Relaxed structures: F-43m GaN(110) on I41/amd TiO2(101)

4 cells of GaN(110) on 3 of TiO2(101), with [1-1-2] along [1-1-1]; the film is strained by +3.1% and −1.4% in the plane and −0.4% along its normal. The learned potential PET-MAD placed the film on the substrate, for up to three pairs of terminations. DFT then relaxed up to 6 Å on each side of the interface, with the rest of the substrate held and the rest of the film rigid, and the same atoms of each slab alone.

The interface (48 Ga, 48 N, 72 O and 36 Ti atoms), relaxed in r2SCAN+rVV10:
204
Lattice="1.8927 5.1208 0 -9.4633 5.1208 0 0 0 53.76" pbc="T T F"
O -0.004 0.949 7.432
O -5.682 6.07 7.432
O -1.897 6.07 7.432
O -1.895 3.062 8.065
O -7.573 8.183 8.065
O -3.788 8.183 8.065
Ti -3.789 2.561 8.287
Ti -0.004 2.561 8.287
Ti -5.682 7.681 8.287
O -7.574 4.516 8.836
O -3.788 4.516 8.836
O -0.003 4.516 8.836
Ti -5.687 4.893 8.854
Ti -1.901 4.893 8.854
Ti -7.579 10.013 8.854
O -0.002 1.625 9.796
O -5.68 6.746 9.796
O -1.895 6.746 9.796
O -5.679 4.502 10.893
O -1.894 4.502 10.893
O -7.572 9.622 10.893
Ti 0.004 1.137 11.69
Ti -5.674 6.258 11.69
Ti -1.888 6.258 11.69
O -1.893 1.54 11.816
O -7.571 6.661 11.816
O -3.785 6.661 11.816
O -3.785 3.019 12.372
O 0 3.019 12.372
O -5.678 8.139 12.372
Ti -5.678 3.386 12.518
Ti -1.893 3.386 12.518
Ti -7.571 8.506 12.518
O 0 0.108 13.251
O -5.678 5.229 13.251
O -1.893 5.229 13.251
O -1.893 3.053 14.422
O -7.571 8.174 14.422
O -3.785 8.174 14.422
Ti -5.678 4.897 15.156
Ti -1.893 4.897 15.156
Ti -7.571 10.018 15.156
O -7.571 5.264 15.302
O -3.785 5.264 15.302
O 0 5.264 15.302
O 0 1.62 15.889
O -5.678 6.74 15.889
O -1.893 6.74 15.889
Ti -1.893 1.986 16.035
Ti -7.571 7.107 16.035
Ti -3.785 7.107 16.035
O -5.678 3.83 16.768
O -1.893 3.83 16.768
O -7.571 8.951 16.768
O -1.893 1.654 17.939
O -7.571 6.775 17.939
O -3.785 6.775 17.939
Ti -5.678 3.498 18.673
Ti -1.893 3.498 18.673
Ti -7.571 8.618 18.673
O -3.785 3.865 18.819
O 0 3.865 18.819
O -5.678 8.985 18.819
O 0 0.221 19.406
O -5.678 5.341 19.406
O -1.893 5.341 19.406
Ti -7.571 5.708 19.552
Ti -3.785 5.708 19.552
Ti 0 5.708 19.552
O -1.893 2.431 20.286
O -7.571 7.552 20.286
O -3.785 7.552 20.286
O -7.571 5.376 21.457
O -3.785 5.376 21.457
O 0 5.376 21.457
Ti -1.893 2.099 22.19
Ti -7.571 7.219 22.19
Ti -3.785 7.219 22.19
O -3.781 2.457 22.297
O 0.011 2.473 22.348
O -5.679 7.593 22.352
O -5.689 3.928 22.932
O -1.877 3.943 22.914
Ti -3.78 4.312 22.948
O -7.569 9.069 22.921
Ti -7.586 4.315 23.125
Ti 0.014 4.309 23.109
O -1.82 1.031 23.801
O -7.542 6.146 23.824
O -3.788 6.127 23.771
O -3.778 3.914 24.794
O 0.065 3.981 25.056
O -5.824 9.139 25.071
Ti -7.516 5.808 25.746
Ti -3.827 5.784 25.716
Ti 0.011 5.803 25.718
O -1.872 6.091 25.767
O -5.68 6.481 25.752
O 0.128 1.239 26.015
Ti -3.796 2.971 26.273
O -1.951 2.576 26.461
O -3.679 7.5 26.588
Ti -0.157 2.984 26.838
Ti -5.574 8.07 26.869
O -4.05 4.566 27.106
O -6.873 4.733 27.153
O 0.046 4.886 27.347
O -7.453 7.687 27.283
N -0.616 2.847 28.823
N -4.752 7.902 28.916
Ga -0.825 4.789 29.04
Ga -6.694 4.708 29.094
N -2.557 5.461 29.057
Ga -8.287 7.244 29.103
N -8.397 5.42 29.151
Ga -2.979 7.23 29.159
Ga -1.725 2.217 30.398
N -3.622 2.863 30.449
Ga -3.629 4.782 30.476
N -5.514 5.361 30.497
N 0.174 5.423 30.553
Ga -5.601 7.296 30.555
N -7.401 7.986 30.616
Ga -7.448 9.917 30.602
N -0.808 2.844 32.048
Ga -6.493 4.762 32.118
Ga -0.824 4.791 32.107
N -2.692 5.399 32.117
Ga -8.397 7.325 32.146
Ga -2.679 7.331 32.106
N -4.563 7.939 32.092
N -8.351 5.397 32.189
Ga -1.748 2.218 33.661
N -3.622 2.838 33.677
Ga -3.644 4.78 33.685
N -5.517 5.391 33.683
N 0.153 5.397 33.686
Ga -5.538 7.331 33.686
N -7.412 7.956 33.703
Ga -7.439 9.89 33.715
N -0.789 2.833 35.265
Ga -6.482 4.774 35.265
Ga -0.804 4.774 35.265
N -8.36 5.393 35.265
N -2.682 5.393 35.265
Ga -8.375 7.334 35.265
Ga -2.697 7.334 35.265
N -4.574 7.954 35.265
Ga -1.751 2.213 36.847
N -3.628 2.833 36.847
Ga -3.643 4.774 36.847
N -5.521 5.393 36.847
N 0.157 5.393 36.847
Ga -5.536 7.334 36.847
N -7.413 7.954 36.847
Ga -7.429 9.894 36.847
N -0.789 2.833 38.43
Ga -6.482 4.774 38.43
Ga -0.804 4.774 38.43
N -8.36 5.393 38.43
N -2.682 5.393 38.43
Ga -8.375 7.334 38.43
Ga -2.697 7.334 38.43
N -4.574 7.954 38.43
Ga -1.751 2.213 40.013
N -3.628 2.833 40.013
Ga -3.643 4.774 40.013
N -5.521 5.393 40.013
N 0.157 5.393 40.013
Ga -5.536 7.334 40.013
N -7.413 7.954 40.013
Ga -7.429 9.894 40.013
N -0.789 2.833 41.596
Ga -6.482 4.774 41.596
Ga -0.804 4.774 41.596
N -8.36 5.393 41.596
N -2.682 5.393 41.596
Ga -8.375 7.334 41.596
Ga -2.697 7.334 41.596
N -4.574 7.954 41.596
Ga -1.76 2.209 43.151
N -3.636 2.829 43.178
Ga -3.653 4.77 43.151
N -5.529 5.39 43.178
N 0.149 5.39 43.178
Ga -5.545 7.33 43.151
N -7.422 7.95 43.178
Ga -7.438 9.89 43.151
N -0.783 2.84 44.758
Ga -6.498 4.765 44.8
Ga -0.82 4.765 44.8
N -8.353 5.401 44.758
N -2.675 5.401 44.758
Ga -8.391 7.326 44.8
Ga -2.713 7.326 44.8
N -4.568 7.961 44.758
Ga -1.944 2.101 46.104
Ga -3.837 4.662 46.104
Ga -5.73 7.222 46.104
Ga -7.622 9.782 46.104
N -3.614 2.85 46.333
N -5.506 5.41 46.333
N 0.172 5.41 46.333
N -7.399 7.971 46.333

The strained slab of F-43m GaN(110) alone (48 Ga and 48 N atoms), relaxed in r2SCAN+rVV10:
96
Lattice="1.8927 5.1208 0 -9.4633 5.1208 0 0 0 30.72" pbc="T T F"
N -0.758 2.843 6.667
N -8.329 5.403 6.667
N -2.651 5.403 6.667
N -4.543 7.964 6.667
Ga -6.657 4.655 6.89
Ga -0.979 4.655 6.89
Ga -8.55 7.215 6.89
Ga -2.872 7.216 6.89
Ga -1.749 2.204 8.203
N -3.602 2.84 8.241
Ga -3.641 4.764 8.203
N -5.495 5.4 8.241
N 0.183 5.4 8.241
Ga -5.534 7.325 8.203
N -7.388 7.96 8.241
Ga -7.427 9.885 8.203
N -0.779 2.831 9.827
Ga -6.475 4.77 9.846
Ga -0.797 4.77 9.846
N -8.35 5.391 9.827
N -2.672 5.391 9.827
Ga -8.368 7.331 9.846
Ga -2.69 7.331 9.846
N -4.565 7.952 9.827
Ga -1.737 2.215 11.402
N -3.611 2.835 11.409
Ga -3.63 4.775 11.402
N -5.504 5.396 11.409
N 0.174 5.396 11.409
Ga -5.523 7.335 11.402
N -7.397 7.956 11.409
Ga -7.415 9.896 11.402
N -0.777 2.834 12.983
Ga -6.47 4.774 12.983
Ga -0.792 4.774 12.983
N -8.348 5.394 12.983
N -2.67 5.394 12.983
Ga -8.363 7.335 12.983
Ga -2.685 7.335 12.983
N -4.562 7.955 12.983
Ga -1.738 2.214 14.566
N -3.616 2.834 14.566
Ga -3.631 4.774 14.566
N -5.509 5.394 14.566
N 0.169 5.394 14.566
Ga -5.524 7.335 14.566
N -7.401 7.955 14.566
Ga -7.416 9.895 14.566
N -0.777 2.834 16.149
Ga -6.47 4.774 16.149
Ga -0.792 4.774 16.149
N -8.348 5.394 16.149
N -2.67 5.394 16.149
Ga -8.363 7.335 16.149
Ga -2.685 7.335 16.149
N -4.562 7.955 16.149
Ga -1.738 2.214 17.731
N -3.616 2.834 17.732
Ga -3.631 4.774 17.731
N -5.509 5.394 17.732
N 0.169 5.394 17.732
Ga -5.524 7.335 17.731
N -7.401 7.955 17.732
Ga -7.416 9.895 17.731
N -0.777 2.834 19.314
Ga -6.47 4.774 19.314
Ga -0.792 4.774 19.314
N -8.348 5.394 19.314
N -2.67 5.394 19.314
Ga -8.363 7.335 19.314
Ga -2.685 7.335 19.314
N -4.562 7.955 19.314
Ga -1.748 2.21 20.869
N -3.624 2.83 20.897
Ga -3.64 4.771 20.869
N -5.517 5.391 20.897
N 0.161 5.391 20.897
Ga -5.533 7.331 20.869
N -7.41 7.951 20.897
Ga -7.426 9.892 20.869
N -0.77 2.841 22.477
Ga -6.486 4.766 22.518
Ga -0.808 4.766 22.518
N -8.341 5.402 22.477
N -2.663 5.402 22.477
Ga -8.379 7.327 22.518
Ga -2.701 7.327 22.518
N -4.556 7.962 22.477
Ga -1.932 2.102 23.823
Ga -3.825 4.663 23.823
Ga -5.718 7.223 23.823
Ga -7.61 9.783 23.823
N -3.602 2.851 24.052
N -5.494 5.411 24.052
N 0.184 5.411 24.052
N -7.387 7.971 24.052
